Relaxed crystal structures

SrBi2Sb2O9 (I4/mmm), relaxed in r2SCAN:
{"group": "I4/mmm", "cell": {"a": 3.886, "c": 24.666}, "sites": [["Sr", "2a", 0, 0, 0], ["Bi", "4e", 0, 0, 0.1998], ["Sb", "4e", 0, 0, 0.4157], ["O", "2b", 0, 0, 0.5], ["O", "4d", 0, 0.5, 0.25], ["O", "4e", 0, 0, 0.3385], ["O", "8g", 0, 0.5, 0.0738]]}

BaBi2Sb2O9 (I4/mmm), relaxed in r2SCAN:
{"group": "I4/mmm", "cell": {"a": 3.92, "c": 24.875}, "sites": [["Ba", "2a", 0, 0, 0], ["Bi", "4e", 0, 0, 0.2008], ["Sb", "4e", 0, 0, 0.4129], ["O", "2b", 0, 0, 0.5], ["O", "4d", 0, 0.5, 0.25], ["O", "4e", 0, 0, 0.3366], ["O", "8g", 0, 0.5, 0.0785]]}

CaBi2Sb2O9 (Fmm2), relaxed in r2SCAN:
{"group": "Fmm2", "cell": {"a": 24.815, "b": 5.492, "c": 5.523}, "sites": [["Ca", "4a", 0, 0, 0.03], ["Bi", "8d", 0.1992, 0, 0.1343], ["Sb", "8d", 0.419, 0, 0.0291], ["O", "4a", 0, 0, 0.5266], ["O", "8b", 0.25, 0.25, 0.3393], ["O", "8d", 0.342, 0, 1.024], ["O", "16e", 0.0695, 0.2491, 0.2768]]}

PbBi2Ta2O9 (I4/mmm), relaxed in r2SCAN:
{"group": "I4/mmm", "cell": {"a": 3.913, "c": 24.751}, "sites": [["Pb", "2a", 0, 0, 0], ["Bi", "4e", 0, 0, 0.2008], ["Ta", "4e", 0, 0, 0.4124], ["O", "2b", 0, 0, 0.5], ["O", "4d", 0, 0.5, 0.25], ["O", "4e", 0, 0, 0.3368], ["O", "8g", 0, 0.5, 0.0798]]}

Bi2CdTa2O9 (I4/mmm), relaxed in r2SCAN:
{"group": "I4/mmm", "cell": {"a": 3.882, "c": 24.601}, "sites": [["Cd", "2a", 0, 0, 0], ["Bi", "4e", 0, 0, 0.1999], ["Ta", "4e", 0, 0, 0.4155], ["O", "2b", 0, 0, 0.5], ["O", "4d", 0, 0.5, 0.25], ["O", "4e", 0, 0, 0.3388], ["O", "8g", 0, 0.5, 0.0752]]}
